Relaxed structures from a DFT study of the Σ25 (430)[001] symmetric tilt grain boundary in fluorite NiSi2

They can include metastable forms and reference structures, such as a clean host or a free molecule. Learned potentials proposed many of the starting structures, and made any amorphous part.

The cleaved cell (42 Ni and 84 Si atoms), relaxed in r2SCAN under constraints:
126
Lattice="5.3861 0 0 2.693 13.4652 0 0 0 35.9356" pbc="T T F"
Si 1.43 3.126 6.963
Si 3.866 3.125 6.961
Ni 5.341 1.344 7.184
Si 4.082 12.894 7.267
Si 6.6 12.894 7.266
Ni 2.648 10.957 7.515
Si 4.061 9.002 7.689
Si 6.621 9.001 7.687
Ni 2.65 7.088 8.094
Si 1.292 5.198 8.252
Si 4.005 5.197 8.256
Si 1.294 1.476 9.002
Si 3.999 1.477 9
Ni 2.648 3.306 8.993
Si 4.004 11.175 9.282
Si 6.674 11.173 9.28
Ni 5.341 13.074 9.285
Ni 5.339 9.308 9.664
Si 4.004 7.414 9.869
Si 6.681 7.418 9.867
Ni 5.346 5.542 10.272
Si 1.285 3.675 10.701
Si 4.01 3.678 10.703
Ni 5.339 1.766 10.943
Si 3.987 13.348 11.073
Si 6.683 13.357 11.076
Ni 2.643 11.451 11.18
Si 3.963 9.559 11.433
Si 6.718 9.551 11.431
Ni 2.654 7.679 11.825
Si 1.316 5.802 12.196
Si 3.988 5.807 12.188
Ni 2.653 3.936 12.624
Si 4.002 2.05 12.819
Si 1.271 2.071 12.824
Ni 2.627 0.175 12.95
Si 6.686 11.744 13.046
Si 3.993 11.717 13.059
Ni 5.346 9.843 13.203
Si 6.641 7.955 13.633
Si 4.031 7.972 13.671
Ni 5.337 6.049 14.047
Si 1.316 4.195 14.534
Si 3.941 4.191 14.547
Si 3.981 0.476 14.844
Ni 5.321 2.366 14.768
Si 1.319 0.498 14.862
Ni 2.654 12.062 14.898
Si 3.963 10.117 15.118
Si 6.719 10.139 15.062
Ni 2.614 8.244 15.433
Si 3.83 6.307 15.786
Si 1.276 6.33 15.934
Ni 2.564 4.498 16.611
Si 1.267 2.609 16.74
Ni 2.675 0.738 16.768
Si 4.021 2.66 16.765
Ni 5.386 10.514 16.814
Si 4.014 12.296 16.783
Si 6.738 12.316 16.801
Si 6.401 8.479 17.045
Si 4.592 7.139 17.75
Ni 2.865 8.631 18.237
Si 4.057 10.446 18.603
Si 6.839 10.411 18.576
Si 1.362 0.737 18.691
Si 4.026 0.723 18.681
Ni 5.375 2.631 18.715
Ni 2.706 12.36 18.689
Si 3.976 4.532 18.884
Si 1.429 4.551 18.862
Ni 5.4 6.244 19.603
Si 6.774 8.136 19.891
Si 4.154 8.212 20.017
Ni 5.476 10.106 20.413
Si 4.093 12.022 20.522
Si 6.763 12.044 20.543
Ni 2.708 0.48 20.598
Si 1.331 2.388 20.665
Si 4.099 2.366 20.689
Ni 2.73 4.193 20.944
Si 1.394 6.036 21.382
Si 4.062 6.038 21.412
Ni 2.727 7.932 21.81
Si 4.074 9.813 22.192
Si 6.815 9.811 22.2
Ni 2.752 11.726 22.406
Si 1.411 0.158 22.515
Si 4.064 0.167 22.504
Ni 5.428 2.038 22.613
Si 1.38 3.92 22.848
Si 4.086 3.914 22.848
Ni 5.431 5.784 23.266
Si 4.084 7.64 23.697
Si 6.771 7.645 23.7
Ni 5.427 9.513 24.047
Si 4.11 11.431 24.24
Si 6.762 11.423 24.232
Ni 5.44 13.323 24.407
Si 1.376 1.745 24.542
Si 4.103 1.746 24.547
Ni 2.737 3.619 24.687
Si 1.403 5.494 25.14
Si 4.073 5.493 25.143
Ni 2.739 7.357 25.583
Si 4.064 9.257 25.934
Si 6.799 9.257 25.931
Ni 2.738 11.174 26.015
Si 4.092 13.028 26.341
Si 6.776 13.029 26.343
Ni 5.436 1.45 26.375
Si 1.467 3.336 26.628
Si 4.012 3.335 26.628
Ni 5.432 5.123 26.88
Si 4.084 7.018 27.574
Si 6.78 7.017 27.576
Ni 5.434 8.912 27.699
Si 4.012 10.845 28.004
Si 6.853 10.846 28.006
Ni 5.432 12.739 28.145
Si 1.425 1.163 28.427
Si 4.054 1.165 28.425
Ni 5.434 3.018 28.418
Ni 2.739 3.177 28.516
Si 1.307 4.997 28.975
Si 4.172 4.997 28.973
